Relaxed structures from a DFT study of Cl substituting for Al at the Σ5 (310)[001] symmetric tilt grain boundary in CsCl-type RuAl

They can include metastable forms and reference structures, such as a clean host or a free molecule. Learned potentials proposed many of the starting structures, and made any amorphous part.

A periodic cell (Al77ClRu78), relaxed in r2SCAN with the first 24 atoms held:
156
Lattice="8.9491 0 0 0 9.4332 0 0 0 25.0331" pbc="T T T"
Ru 1.492 8.683 0.612
Ru 4.475 8.683 0.612
Ru 7.458 8.683 0.612
Al 0 4.099 0.861
Al 2.983 4.099 0.861
Al 5.966 4.099 0.861
Ru 1.492 5.923 1.692
Ru 4.475 5.923 1.692
Ru 7.458 5.923 1.692
Al 0 0.98 1.961
Al 2.983 0.98 1.961
Al 5.966 0.98 1.961
Al 0 8.631 23.527
Al 2.983 8.631 23.527
Al 5.966 8.631 23.527
Ru 1.492 3.82 23.87
Ru 4.475 3.82 23.87
Ru 7.458 3.82 23.87
Al 0 1.786 24.472
Al 2.983 1.786 24.472
Al 5.966 1.786 24.472
Ru 0 6.539 24.729
Ru 2.983 6.539 24.729
Ru 5.966 6.539 24.729
Ru 1.492 2.955 2.539
Ru 4.475 2.956 2.541
Ru 7.458 2.955 2.539
Al 0.001 7.747 2.632
Al 2.983 7.748 2.631
Al 5.967 7.748 2.631
Al 0.001 4.804 3.62
Al 2.982 4.802 3.619
Al 5.968 4.802 3.619
Ru 1.491 0.097 3.681
Ru 4.475 0.098 3.678
Ru 7.458 0.097 3.681
Al 0.001 2.02 4.534
Al 2.984 2.018 4.538
Al 5.967 2.018 4.538
Ru 1.494 6.709 4.484
Ru 4.475 6.706 4.48
Ru 7.456 6.709 4.484
Ru 1.493 3.857 5.481
Ru 4.476 3.858 5.481
Ru 7.458 3.857 5.481
Al 0.001 8.542 5.537
Al 2.99 8.547 5.531
Al 5.961 8.546 5.531
Ru 1.49 1.023 6.43
Ru 4.476 1.023 6.43
Ru 7.462 1.023 6.43
Al 0.001 5.781 6.356
Al 2.985 5.777 6.359
Al 5.967 5.777 6.359
Al 0.002 2.861 7.385
Al 2.989 2.86 7.383
Al 5.963 2.86 7.384
Ru 1.51 7.623 7.39
Ru 4.476 7.607 7.394
Ru 7.442 7.623 7.391
Ru 1.499 4.786 8.226
Ru 4.477 4.801 8.228
Ru 7.454 4.785 8.225
Al 0.002 0.074 8.311
Al 2.977 0.092 8.302
Al 5.976 0.092 8.302
Al 0.002 6.578 9.099
Al 2.99 6.593 9.263
Al 5.963 6.593 9.263
Ru 1.491 1.936 9.355
Ru 4.477 1.949 9.359
Ru 7.464 1.936 9.354
Al 0.002 3.91 9.995
Al 2.986 3.909 9.984
Al 5.968 3.909 9.983
Ru 4.477 8.48 10.162
Ru 1.459 8.405 10.282
Ru 7.494 8.405 10.283
Al 2.969 0.793 11.042
Al 5.985 0.793 11.042
Al 0.002 0.83 11.074
Ru 1.498 5.607 11.32
Ru 4.477 5.577 11.332
Ru 7.455 5.608 11.32
Cl 0.002 7.375 11.756
Al 3.097 7.636 11.989
Al 5.856 7.636 11.99
Ru 0.002 2.941 12.242
Ru 2.971 2.938 12.206
Ru 5.979 2.938 12.206
Ru 4.477 0.791 13.148
Ru 1.509 0.89 13.183
Ru 7.446 0.891 13.184
Al 2.96 5.375 13.392
Al 5.994 5.375 13.392
Al 0.002 5.368 13.458
Ru 1.502 3.549 14.239
Ru 7.451 3.548 14.238
Ru 4.476 3.554 14.204
Al 0.002 8.447 14.333
Al 2.962 8.486 14.469
Al 5.992 8.485 14.468
Ru 1.497 6.506 15.114
Ru 4.477 6.514 15.073
Ru 7.456 6.506 15.115
Al 0.003 1.712 15.172
Al 2.996 1.714 15.173
Al 5.957 1.714 15.173
Al 2.994 4.651 16.15
Al 5.959 4.65 16.15
Al 0.002 4.646 16.167
Ru 1.473 9.347 16.189
Ru 4.477 9.346 16.196
Ru 7.481 9.347 16.189
Ru 1.496 2.738 17.019
Ru 4.477 2.739 17.016
Ru 7.458 2.738 17.019
Al 0.002 7.427 17.062
Al 2.985 7.432 17.066
Al 5.968 7.432 17.066
Ru 1.496 5.576 18.027
Ru 4.477 5.58 18.018
Ru 7.457 5.575 18.028
Al 0.002 0.893 18.067
Al 2.979 0.886 18.054
Al 5.973 0.887 18.055
Al 0.001 3.65 18.899
Al 2.987 3.651 18.898
Al 5.964 3.651 18.898
Ru 1.491 8.405 18.952
Ru 4.475 8.408 18.952
Ru 7.46 8.405 18.952
Ru 1.494 1.817 19.929
Ru 4.475 1.814 19.924
Ru 7.456 1.817 19.929
Al 0.001 6.554 19.917
Al 2.986 6.556 19.916
Al 5.965 6.556 19.916
Ru 1.492 4.615 20.766
Ru 4.475 4.616 20.765
Ru 7.457 4.615 20.766
Al 0 9.327 20.822
Al 2.983 9.327 20.821
Al 5.967 9.327 20.822
Al 0 2.829 21.819
Al 2.985 2.829 21.818
Al 5.964 2.829 21.818
Ru 1.491 7.453 21.871
Ru 4.475 7.453 21.872
Ru 7.458 7.453 21.871
Al 0 5.49 22.535
Al 2.983 5.49 22.535
Al 5.966 5.49 22.535
Ru 1.492 0.955 22.7
Ru 4.475 0.955 22.701
Ru 7.458 0.955 22.701

A periodic cell (Al77ClRu78), relaxed in r2SCAN with the first 24 atoms held:
156
Lattice="8.9491 0 0 0 9.4332 0 0 0 25.0331" pbc="T T T"
Ru 1.492 8.683 0.612
Ru 4.475 8.683 0.612
Ru 7.458 8.683 0.612
Al 0 4.099 0.861
Al 2.983 4.099 0.861
Al 5.966 4.099 0.861
Ru 1.492 5.923 1.692
Ru 4.475 5.923 1.692
Ru 7.458 5.923 1.692
Al 0 0.98 1.961
Al 2.983 0.98 1.961
Al 5.966 0.98 1.961
Al 0 8.631 23.527
Al 2.983 8.631 23.527
Al 5.966 8.631 23.527
Ru 1.492 3.82 23.87
Ru 4.475 3.82 23.87
Ru 7.458 3.82 23.87
Al 0 1.786 24.472
Al 2.983 1.786 24.472
Al 5.966 1.786 24.472
Ru 0 6.539 24.729
Ru 2.983 6.539 24.729
Ru 5.966 6.539 24.729
Ru 1.492 2.962 2.541
Ru 4.475 2.962 2.542
Ru 7.458 2.962 2.542
Al 0 7.754 2.629
Al 2.983 7.754 2.629
Al 5.966 7.754 2.629
Al 0 4.816 3.619
Al 2.983 4.816 3.619
Al 5.966 4.816 3.619
Ru 1.492 0.109 3.685
Ru 4.475 0.109 3.685
Ru 7.458 0.109 3.685
Al 0.001 2.042 4.534
Al 2.983 2.042 4.535
Al 5.968 2.041 4.535
Ru 1.491 6.727 4.483
Ru 4.475 6.727 4.483
Ru 7.458 6.727 4.483
Ru 1.492 3.886 5.485
Ru 4.475 3.885 5.485
Ru 7.459 3.886 5.485
Al 0.001 8.566 5.544
Al 2.983 8.567 5.543
Al 5.967 8.567 5.543
Ru 1.491 1.059 6.426
Ru 4.476 1.06 6.425
Ru 7.461 1.059 6.426
Al 0.001 5.811 6.365
Al 2.984 5.812 6.363
Al 5.968 5.812 6.363
Al 0.002 2.91 7.388
Al 2.98 2.909 7.386
Al 5.972 2.909 7.386
Ru 1.493 7.646 7.403
Ru 4.476 7.647 7.401
Ru 7.458 7.646 7.403
Ru 1.493 4.848 8.235
Ru 4.477 4.846 8.226
Ru 7.461 4.848 8.235
Al 0.002 0.139 8.3
Al 2.979 0.142 8.293
Al 5.974 0.142 8.293
Ru 4.477 2.013 9.338
Al 0.002 6.636 9.282
Al 2.986 6.636 9.284
Al 5.966 6.637 9.284
Ru 1.486 2.01 9.354
Ru 7.468 2.011 9.354
Al 0.003 3.981 10.014
Al 2.982 3.972 9.999
Al 5.971 3.972 10
Ru 1.49 8.513 10.182
Ru 4.477 8.526 10.164
Ru 7.464 8.513 10.182
Al 0.003 0.827 11.042
Al 2.985 0.849 11.004
Al 5.97 0.848 11.004
Ru 4.477 5.639 11.315
Ru 1.499 5.658 11.348
Ru 7.454 5.658 11.348
Al 0.003 7.641 11.915
Al 3.001 7.677 11.917
Al 5.953 7.676 11.917
Ru 0 2.94 12.217
Ru 3.005 2.953 12.215
Ru 5.947 2.952 12.214
Ru 4.477 0.769 13.121
Ru 1.543 0.92 13.129
Ru 7.412 0.919 13.129
Al 0.002 5.292 13.353
Al 3.005 5.399 13.39
Al 5.949 5.399 13.39
Ru 4.476 3.538 14.222
Ru 1.525 3.552 14.223
Ru 7.427 3.552 14.223
Al 3.085 8.419 14.434
Al 5.867 8.418 14.435
Cl 0.001 8.174 14.538
Al 0.002 1.762 15.13
Ru 1.482 6.458 15.108
Ru 7.471 6.458 15.109
Al 2.995 1.689 15.169
Al 5.957 1.688 15.169
Ru 4.476 6.431 15.157
Ru 1.428 9.259 16.028
Ru 7.524 9.259 16.027
Al 0.002 4.571 16.179
Al 2.986 4.574 16.181
Al 5.966 4.574 16.181
Ru 4.476 9.314 16.206
Ru 1.494 2.66 17.02
Ru 4.476 2.683 17.029
Ru 7.459 2.66 17.02
Al 2.973 7.401 17.09
Al 5.98 7.402 17.09
Al 0.002 7.358 17.214
Al 0.001 0.822 18.032
Al 2.966 0.837 18.046
Al 5.986 0.837 18.047
Ru 1.5 5.522 18.025
Ru 4.476 5.544 18.034
Ru 7.452 5.522 18.024
Al 0.001 3.609 18.898
Al 2.985 3.611 18.903
Al 5.967 3.61 18.903
Ru 1.5 8.382 18.959
Ru 4.476 8.375 18.96
Ru 7.451 8.382 18.959
Ru 1.488 1.783 19.917
Ru 4.475 1.783 19.918
Ru 7.462 1.783 19.917
Al 0.001 6.525 19.923
Al 2.984 6.526 19.921
Al 5.968 6.526 19.921
Ru 1.492 4.592 20.769
Ru 4.475 4.592 20.769
Ru 7.459 4.592 20.769
Al 0.001 9.31 20.824
Al 2.988 9.312 20.828
Al 5.963 9.312 20.828
Al 0.001 2.813 21.814
Al 2.983 2.811 21.809
Al 5.968 2.811 21.809
Ru 1.492 7.443 21.87
Ru 4.475 7.438 21.878
Ru 7.458 7.443 21.87
Al 0.001 5.481 22.534
Al 2.982 5.479 22.535
Al 5.969 5.479 22.535
Ru 1.492 0.949 22.703
Ru 4.475 0.95 22.704
Ru 7.458 0.949 22.703

A periodic cell (Al77ClRu78), relaxed in r2SCAN with the first 24 atoms held:
156
Lattice="8.9491 0 0 0 9.4332 0 0 0 25.0331" pbc="T T T"
Ru 1.492 8.683 0.612
Ru 4.475 8.683 0.612
Ru 7.458 8.683 0.612
Al 0 4.099 0.861
Al 2.983 4.099 0.861
Al 5.966 4.099 0.861
Ru 1.492 5.923 1.692
Ru 4.475 5.923 1.692
Ru 7.458 5.923 1.692
Al 0 0.98 1.961
Al 2.983 0.98 1.961
Al 5.966 0.98 1.961
Al 0 8.631 23.527
Al 2.983 8.631 23.527
Al 5.966 8.631 23.527
Ru 1.492 3.82 23.87
Ru 4.475 3.82 23.87
Ru 7.458 3.82 23.87
Al 0 1.786 24.472
Al 2.983 1.786 24.472
Al 5.966 1.786 24.472
Ru 0 6.539 24.729
Ru 2.983 6.539 24.729
Ru 5.966 6.539 24.729
Ru 1.492 2.963 2.537
Ru 4.475 2.964 2.539
Ru 7.458 2.962 2.537
Al 0 7.752 2.636
Al 2.982 7.751 2.635
Al 5.968 7.751 2.635
Al 0 4.82 3.615
Al 2.98 4.822 3.615
Al 5.97 4.822 3.615
Ru 1.493 0.11 3.683
Ru 4.475 0.107 3.681
Ru 7.457 0.11 3.683
Al 0.001 2.042 4.528
Al 2.989 2.043 4.525
Al 5.962 2.043 4.525
Ru 1.49 6.724 4.495
Ru 4.475 6.723 4.49
Ru 7.459 6.724 4.495
Ru 1.491 3.886 5.475
Ru 4.476 3.891 5.471
Ru 7.459 3.886 5.475
Al 0.001 8.561 5.534
Al 2.987 8.563 5.541
Al 5.963 8.563 5.541
Ru 1.506 1.07 6.415
Ru 4.476 1.058 6.422
Ru 7.446 1.069 6.415
Al 0.001 5.795 6.387
Al 2.981 5.792 6.376
Al 5.97 5.792 6.376
Al 0.001 2.923 7.361
Al 3.002 2.935 7.36
Al 5.951 2.934 7.36
Ru 1.505 7.63 7.408
Ru 4.476 7.633 7.403
Ru 7.447 7.63 7.408
Al 0.002 0.072 8.138
Al 2.989 0.123 8.281
Al 5.964 0.124 8.281
Ru 1.491 4.821 8.267
Ru 7.462 4.821 8.267
Ru 4.476 4.859 8.257
Ru 1.474 1.995 9.347
Ru 4.477 2.017 9.32
Ru 7.479 1.994 9.347
Al 2.959 6.645 9.296
Al 5.993 6.645 9.296
Al 0.002 6.659 9.285
Al 2.998 3.973 10.033
Al 5.955 3.973 10.033
Al 0.002 4.021 10.096
Ru 4.477 8.488 10.168
Ru 1.446 8.605 10.244
Ru 7.508 8.605 10.243
Cl 0.003 0.939 10.712
Al 3.074 0.836 11.028
Al 5.88 0.836 11.028
Ru 1.509 5.708 11.314
Ru 7.444 5.708 11.314
Ru 4.476 5.667 11.353
Al 0.001 7.641 12.048
Al 2.983 7.701 11.978
Al 5.971 7.701 11.979
Ru 2.97 2.885 12.227
Ru 5.979 2.885 12.228
Ru 0 2.704 12.281
Ru 1.525 0.697 13.202
Ru 4.476 0.715 13.17
Ru 7.428 0.695 13.202
Al 0.002 5.243 13.309
Al 2.975 5.311 13.361
Al 5.977 5.311 13.361
Ru 1.488 3.468 14.236
Ru 4.475 3.486 14.235
Ru 7.463 3.468 14.236
Al 0.002 8.428 14.513
Al 2.992 8.406 14.513
Al 5.959 8.406 14.512
Ru 1.481 6.432 15.04
Ru 7.471 6.433 15.039
Ru 4.476 6.428 15.06
Al 0.001 1.644 15.182
Al 2.989 1.644 15.168
Al 5.963 1.644 15.168
Al 0.001 4.601 16.145
Al 2.979 4.601 16.145
Al 5.972 4.601 16.145
Ru 1.497 9.297 16.231
Ru 4.476 9.295 16.233
Ru 7.455 9.296 16.231
Ru 1.495 2.691 17.017
Ru 4.476 2.692 17.015
Ru 7.456 2.691 17.017
Al 0.001 7.366 17.062
Al 2.98 7.361 17.062
Al 5.971 7.361 17.062
Ru 1.492 5.533 18.012
Ru 4.476 5.533 18.012
Ru 7.46 5.534 18.011
Al 0.001 0.861 18.082
Al 2.984 0.863 18.083
Al 5.968 0.863 18.083
Al 0 3.617 18.896
Al 2.984 3.618 18.898
Al 5.966 3.618 18.897
Ru 1.492 8.369 18.953
Ru 4.475 8.369 18.953
Ru 7.457 8.369 18.953
Ru 1.491 1.794 19.937
Ru 4.475 1.793 19.937
Ru 7.458 1.794 19.938
Al 0 6.527 19.914
Al 2.984 6.526 19.914
Al 5.966 6.526 19.914
Ru 1.491 4.597 20.764
Ru 4.474 4.597 20.765
Ru 7.458 4.597 20.764
Al 0 9.303 20.821
Al 2.983 9.303 20.822
Al 5.966 9.303 20.822
Al 0 2.82 21.821
Al 2.983 2.82 21.821
Al 5.967 2.82 21.821
Ru 1.491 7.44 21.875
Ru 4.475 7.44 21.875
Ru 7.458 7.44 21.875
Al 0 5.481 22.534
Al 2.983 5.481 22.534
Al 5.966 5.481 22.534
Ru 1.491 0.949 22.702
Ru 4.475 0.949 22.702
Ru 7.458 0.949 22.702

A periodic cell (Al77ClRu78), relaxed in r2SCAN with the first 24 atoms held:
156
Lattice="8.9491 0 0 0 9.4332 0 0 0 25.0331" pbc="T T T"
Ru 1.492 8.683 0.612
Ru 4.475 8.683 0.612
Ru 7.458 8.683 0.612
Al 0 4.099 0.861
Al 2.983 4.099 0.861
Al 5.966 4.099 0.861
Ru 1.492 5.923 1.692
Ru 4.475 5.923 1.692
Ru 7.458 5.923 1.692
Al 0 0.98 1.961
Al 2.983 0.98 1.961
Al 5.966 0.98 1.961
Al 0 8.631 23.527
Al 2.983 8.631 23.527
Al 5.966 8.631 23.527
Ru 1.492 3.82 23.87
Ru 4.475 3.82 23.87
Ru 7.458 3.82 23.87
Al 0 1.786 24.472
Al 2.983 1.786 24.472
Al 5.966 1.786 24.472
Ru 0 6.539 24.729
Ru 2.983 6.539 24.729
Ru 5.966 6.539 24.729
Ru 4.475 2.955 2.541
Ru 1.492 2.96 2.55
Ru 7.458 2.96 2.55
Al 0 7.747 2.635
Al 2.982 7.745 2.638
Al 5.967 7.746 2.638
Al 0.001 4.807 3.622
Al 2.988 4.807 3.618
Al 5.961 4.807 3.618
Ru 1.492 0.097 3.685
Ru 4.475 0.096 3.681
Ru 7.457 0.097 3.685
Al 0 2.019 4.535
Al 2.986 2.019 4.539
Al 5.965 2.019 4.539
Ru 1.489 6.706 4.493
Ru 4.475 6.704 4.492
Ru 7.46 6.705 4.492
Ru 1.5 3.869 5.485
Ru 4.475 3.862 5.489
Ru 7.45 3.869 5.485
Al 0 8.537 5.546
Al 2.992 8.54 5.541
Al 5.958 8.54 5.541
Ru 1.502 1.014 6.437
Ru 4.475 1.036 6.434
Ru 7.449 1.014 6.437
Al 0 5.762 6.386
Al 2.97 5.771 6.375
Al 5.98 5.771 6.375
Al 0.001 2.84 7.244
Al 2.977 2.883 7.383
Al 5.974 2.883 7.383
Ru 1.501 7.591 7.395
Ru 4.475 7.602 7.407
Ru 7.449 7.59 7.395
Ru 4.475 4.822 8.226
Al 0.001 0.086 8.292
Al 2.986 0.087 8.294
Al 5.965 0.086 8.294
Ru 1.434 4.766 8.363
Ru 7.516 4.766 8.363
Ru 4.476 1.953 9.334
Al 2.977 6.61 9.287
Al 5.973 6.61 9.287
Al 0.001 6.709 9.261
Ru 1.453 2.007 9.389
Ru 7.499 2.007 9.389
Cl 0.001 3.794 9.894
Al 3.09 3.939 10.031
Al 5.862 3.939 10.031
Ru 1.5 8.502 10.187
Ru 4.476 8.472 10.194
Ru 7.451 8.502 10.187
Al 2.997 0.807 11.024
Al 5.955 0.807 11.024
Al 0.001 0.755 11.09
Ru 1.488 5.622 11.325
Ru 7.463 5.622 11.325
Ru 4.476 5.631 11.355
Al 0.001 7.63 11.949
Ru 0 2.997 12.05
Al 2.967 7.639 11.959
Al 5.984 7.639 11.959
Ru 3.017 2.915 12.213
Ru 5.934 2.914 12.212
Ru 1.502 0.799 13.141
Ru 7.45 0.8 13.142
Ru 4.476 0.797 13.152
Al 0.002 5.374 13.393
Al 2.956 5.358 13.376
Al 5.996 5.358 13.376
Ru 1.475 3.526 14.181
Ru 4.476 3.543 14.221
Ru 7.476 3.527 14.18
Al 0.002 8.483 14.47
Al 2.975 8.485 14.471
Al 5.977 8.485 14.471
Ru 4.476 6.503 15.033
Ru 1.491 6.508 15.08
Ru 7.462 6.508 15.08
Al 0.002 1.711 15.159
Al 2.978 1.717 15.161
Al 5.975 1.717 15.161
Al 0.001 4.64 16.132
Al 2.974 4.645 16.126
Al 5.979 4.645 16.126
Ru 1.493 9.354 16.207
Ru 4.476 9.355 16.197
Ru 7.46 9.354 16.206
Ru 1.494 2.74 17.008
Ru 4.476 2.743 17.004
Ru 7.459 2.74 17.008
Al 0.001 7.424 17.059
Al 2.99 7.421 17.051
Al 5.962 7.421 17.051
Ru 1.493 5.577 18.008
Ru 4.476 5.574 17.997
Ru 7.459 5.577 18.008
Al 0.001 0.9 18.066
Al 2.986 0.899 18.064
Al 5.966 0.899 18.064
Al 0.001 3.653 18.889
Al 2.984 3.655 18.889
Al 5.966 3.655 18.888
Ru 1.494 8.405 18.946
Ru 4.475 8.406 18.945
Ru 7.457 8.405 18.946
Ru 1.493 1.82 19.927
Ru 4.475 1.821 19.927
Ru 7.457 1.821 19.927
Al 0.001 6.555 19.908
Al 2.986 6.553 19.905
Al 5.964 6.553 19.905
Ru 1.492 4.617 20.759
Ru 4.475 4.618 20.758
Ru 7.458 4.617 20.759
Al 0 9.328 20.817
Al 2.984 9.327 20.817
Al 5.966 9.327 20.817
Al 0 2.832 21.817
Al 2.984 2.832 21.818
Al 5.966 2.832 21.818
Ru 1.492 7.455 21.866
Ru 4.475 7.455 21.866
Ru 7.458 7.455 21.866
Al 0 5.493 22.531
Al 2.983 5.492 22.531
Al 5.966 5.493 22.531
Ru 1.492 0.956 22.699
Ru 4.475 0.956 22.699
Ru 7.458 0.956 22.699

A periodic cell (Al77ClRu78), relaxed in r2SCAN with the first 24 atoms held:
156
Lattice="8.9491 0 0 0 9.4332 0 0 0 25.0331" pbc="T T T"
Ru 1.492 8.683 0.612
Ru 4.475 8.683 0.612
Ru 7.458 8.683 0.612
Al 0 4.099 0.861
Al 2.983 4.099 0.861
Al 5.966 4.099 0.861
Ru 1.492 5.923 1.692
Ru 4.475 5.923 1.692
Ru 7.458 5.923 1.692
Al 0 0.98 1.961
Al 2.983 0.98 1.961
Al 5.966 0.98 1.961
Al 0 8.631 23.527
Al 2.983 8.631 23.527
Al 5.966 8.631 23.527
Ru 1.492 3.82 23.87
Ru 4.475 3.82 23.87
Ru 7.458 3.82 23.87
Al 0 1.786 24.472
Al 2.983 1.786 24.472
Al 5.966 1.786 24.472
Ru 0 6.539 24.729
Ru 2.983 6.539 24.729
Ru 5.966 6.539 24.729
Ru 1.492 2.962 2.535
Ru 4.475 2.964 2.537
Ru 7.458 2.962 2.536
Al 0 7.755 2.626
Al 2.984 7.753 2.628
Al 5.966 7.753 2.628
Al 0.001 4.82 3.614
Al 2.983 4.821 3.613
Al 5.968 4.821 3.613
Ru 1.492 0.109 3.68
Ru 4.475 0.11 3.68
Ru 7.457 0.109 3.68
Al 0.001 2.047 4.524
Al 2.985 2.049 4.523
Al 5.967 2.049 4.523
Ru 1.491 6.73 4.481
Ru 4.475 6.727 4.483
Ru 7.459 6.73 4.482
Ru 1.493 3.892 5.474
Ru 4.476 3.896 5.474
Ru 7.459 3.893 5.475
Al 0.001 8.57 5.538
Al 2.988 8.567 5.538
Al 5.964 8.566 5.538
Ru 1.497 1.067 6.406
Ru 4.476 1.068 6.406
Ru 7.457 1.066 6.406
Al 0.002 5.81 6.367
Al 2.978 5.808 6.367
Al 5.974 5.808 6.367
Al 0.002 2.925 7.362
Al 2.992 2.933 7.36
Al 5.962 2.933 7.361
Ru 4.476 7.637 7.399
Ru 1.495 7.652 7.394
Ru 7.458 7.652 7.395
Ru 1.491 4.849 8.24
Ru 7.464 4.849 8.24
Ru 4.478 4.859 8.243
Al 2.998 0.143 8.267
Al 5.956 0.143 8.267
Al 0.003 0.151 8.263
Ru 1.522 2.023 9.287
Ru 4.478 2.026 9.316
Ru 7.434 2.023 9.288
Al 2.971 6.634 9.296
Al 5.983 6.634 9.297
Al 0.003 6.657 9.281
Al 0.004 3.92 10.019
Al 2.985 3.982 10.023
Al 5.97 3.981 10.023
Ru 1.496 8.553 10.142
Ru 7.46 8.553 10.143
Ru 4.478 8.522 10.152
Al 0.004 0.968 10.919
Al 3.001 0.866 10.983
Al 5.955 0.865 10.984
Ru 1.455 5.637 11.272
Ru 7.499 5.634 11.275
Ru 4.477 5.666 11.348
Al 2.985 7.712 11.917
Al 5.97 7.711 11.918
Al 0.004 8.068 11.946
Ru 2.91 2.928 12.233
Ru 6.041 2.927 12.233
Ru 0.003 2.916 12.309
Ru 1.488 0.651 13.095
Ru 4.478 0.723 13.108
Ru 7.468 0.652 13.094
Cl 0.003 6.223 13.211
Al 2.985 5.347 13.375
Al 5.968 5.347 13.375
Ru 4.476 3.504 14.207
Ru 1.466 3.508 14.261
Ru 7.486 3.508 14.26
Al 2.95 8.367 14.478
Al 6.002 8.368 14.477
Al 0.002 8.462 14.543
Al 2.982 1.657 15.114
Al 5.971 1.657 15.113
Ru 4.477 6.427 15.102
Al 0.002 1.657 15.164
Ru 1.454 6.359 15.176
Ru 7.499 6.361 15.175
Al 0.001 4.532 16.223
Al 3 4.576 16.179
Al 5.953 4.576 16.178
Ru 1.503 9.306 16.221
Ru 4.476 9.29 16.174
Ru 7.45 9.306 16.22
Ru 1.508 2.665 17.024
Ru 4.476 2.669 17.005
Ru 7.444 2.665 17.023
Al 0.001 7.385 17.123
Al 2.986 7.371 17.079
Al 5.967 7.372 17.078
Ru 1.496 5.527 18.045
Ru 4.476 5.531 18.032
Ru 7.456 5.527 18.044
Al 0.001 0.848 18.084
Al 3.001 0.838 18.075
Al 5.951 0.838 18.074
Al 0 3.601 18.904
Al 2.99 3.607 18.902
Al 5.962 3.607 18.902
Ru 1.496 8.373 18.971
Ru 4.475 8.361 18.961
Ru 7.454 8.373 18.971
Ru 1.495 1.786 19.935
Ru 4.475 1.787 19.935
Ru 7.455 1.786 19.935
Al 0 6.527 19.929
Al 2.983 6.524 19.927
Al 5.968 6.524 19.926
Ru 1.493 4.589 20.771
Ru 4.475 4.592 20.77
Ru 7.457 4.589 20.772
Al 0 9.304 20.83
Al 2.988 9.302 20.828
Al 5.962 9.302 20.828
Al 0 2.814 21.82
Al 2.985 2.815 21.822
Al 5.965 2.815 21.822
Ru 1.492 7.437 21.882
Ru 4.475 7.436 21.881
Ru 7.457 7.437 21.882
Al 0 5.477 22.537
Al 2.983 5.477 22.538
Al 5.966 5.477 22.538
Ru 1.492 0.948 22.704
Ru 4.475 0.948 22.706
Ru 7.457 0.948 22.704
